Relaxed crystal structures

Ba2ScAlO5 (P63/mmc), relaxed in HSE06:
{"group": "P6_3/mmc", "cell": {"a": 5.796, "c": 19.495}, "sites": [["Ba", "2a", 0, 0, 0], ["Ba", "4f", "1/3", "2/3", 0.107], ["Ba", "2d", "2/3", "1/3", 0.25], ["Sc", "4f", "2/3", "1/3", 0.0641], ["Al", "4e", 0, 0, 0.1619], ["O", "6g", 0.5, 0, 0], ["O", "12k", 0.8355, 0.671, 0.1314], ["O", "2b", 0, 0, 0.25]]}

Ba4Sc2Si2O11 (R-3m), relaxed in HSE06:
{"group": "R-3m", "cell": {"a": 5.729, "c": 28.926}, "sites": [["Ba", "3a", 0, 0, 0], ["Ba", "6c", 0, 0, 0.2532], ["Ba", "3b", 0, 0, 0.5], ["Sc", "6c", 0, 0, 0.373], ["Si", "6c", 0, 0, 0.1099], ["O", "9e", 0.5, 0, 0], ["O", "18h", 0.1545, 0.309, 0.0878], ["O", "6c", 0, 0, 0.1649]]}

Ba3Ga2WO9 (P-3m1), relaxed in r2SCAN:
{"group": "P-3m1", "cell": {"a": 5.67, "c": 6.963}, "sites": [["Ba", "1a", 0, 0, 0], ["Ba", "2d", "1/3", "2/3", 0.6761], ["Ga", "2d", "1/3", "2/3", 0.1474], ["W", "1b", 0, 0, 0.5], ["O", "3e", 0.5, 0, 0], ["O", "6i", 0.1614, 0.3228, 0.3408]]}

Ba2SrSc2WO9 (P-3m1), relaxed in HSE06:
{"group": "P-3m1", "cell": {"a": 5.787, "c": 7.072}, "sites": [["Sr", "1a", 0, 0, 0], ["Ba", "2d", "1/3", "2/3", 0.6784], ["Sc", "2d", "1/3", "2/3", 0.1575], ["W", "1b", 0, 0, 0.5], ["O", "3e", 0.5, 0, 0], ["O", "6i", 0.1561, 0.3122, 0.3433]]}

Ba5MgSc2W2O15 (R-3m), relaxed in HSE06:
{"group": "R-3m", "cell": {"a": 5.779, "c": 35.457}, "sites": [["Ba", "3a", 0, 0, 0], ["Ba", "6c", 0, 0, 0.3988], ["Ba", "6c", 0, 0, 0.1998], ["Sc", "6c", 0, 0, 0.3018], ["Mg", "3b", 0, 0, 0.5], ["W", "6c", 0, 0, 0.1016], ["O", "9e", 0.5, 0, 0], ["O", "18h", 0.8428, 0.6856, 0.07], ["O", "18h", 0.1572, 0.3144, 0.1323]]}

Ba3Lu2WO9 (P-3m1), relaxed in r2SCAN:
{"group": "P-3m1", "cell": {"a": 5.965, "c": 7.3}, "sites": [["Ba", "1a", 0, 0, 0], ["Ba", "2d", "1/3", "2/3", 0.6824], ["Lu", "2d", "1/3", "2/3", 0.1674], ["W", "1b", 0, 0, 0.5], ["O", "3e", 0.5, 0, 0], ["O", "6i", 0.1533, 0.3066, 0.3491]]}

Ba5MgSc2Mo2O15 (R-3m), relaxed in HSE06:
{"group": "R-3m", "cell": {"a": 5.768, "c": 35.379}, "sites": [["Ba", "3a", 0, 0, 0], ["Ba", "6c", 0, 0, 0.3991], ["Ba", "6c", 0, 0, 0.1998], ["Sc", "6c", 0, 0, 0.3017], ["Mg", "3b", 0, 0, 0.5], ["Mo", "6c", 0, 0, 0.1016], ["O", "9e", 0.5, 0, 0], ["O", "18h", 0.8431, 0.6862, 0.0702], ["O", "18h", 0.1569, 0.3138, 0.1323]]}

KBaScSiO5 (P63/mmc), relaxed in r2SCAN:
{"group": "P6_3/mmc", "cell": {"a": 5.722, "c": 19.099}, "sites": [["Ba", "2a", 0, 0, 0], ["K", "4f", "1/3", "2/3", 0.1134], ["Ba", "2d", "2/3", "1/3", 0.25], ["Sc", "4f", "2/3", "1/3", 0.0587], ["Si", "4e", 0, 0, 0.1635], ["O", "6g", 0.5, 0, 0], ["O", "12k", 0.8436, 0.6872, 0.1381], ["O", "2b", 0, 0, 0.25]]}

Ba5MgSc2Mo2O15 (Immm), relaxed in HSE06:
{"group": "Immm", "cell": {"a": 5.764, "b": 28.861, "c": 8.165}, "sites": [["Ba", "4j", 0.5, 0, 0.2406], ["Ba", "8l", 0, 0.0983, 0.2452], ["Ba", "8l", 0, 0.2989, 0.2499], ["Sc", "2a", 0, 0, 0], ["Sc", "4h", 0, 0.4006, 0.5], ["Sc", "2c", 0.5, 0.5, 0], ["Mg", "4h", 0, 0.1993, 0.5], ["Mo", "4g", 0, 0.2016, 0], ["Mo", "4g", 0, 0.398, 0], ["O", "4i", 0, 0, 0.2557], ["O", "8l", 0, 0.2009, 0.2344], ["O", "8l", 0, 0.397, 0.2353], ["O", "8n", 0.2515, 0.0526, 0], ["O", "8n", 0.2375, 0.1552, 0], ["O", "8n", 0.2351, 0.2486, 0], ["O", "8n", 0.236, 0.3522, 0], ["O", "8n", 0.2327, 0.4458, 0]]}

Ba5MgSc2Mo2O15 (P63/mmc), relaxed in HSE06:
{"group": "P6_3/mmc", "cell": {"a": 5.782, "c": 23.793}, "sites": [["Ba", "4f", "1/3", "2/3", 0.0491], ["Ba", "4e", 0, 0, 0.1624], ["Ba", "2d", "2/3", "1/3", 0.25], ["Mg", "2a", 0, 0, 0], ["Mo", "4f", "2/3", "1/3", 0.0952], ["Sc", "4f", "1/3", "2/3", 0.1934], ["O", "12k", 0.8226, 0.6452, 0.0506], ["O", "12k", 0.5102, 0.0204, 0.1432], ["O", "6h", 0.1774, 0.3548, 0.25]]}
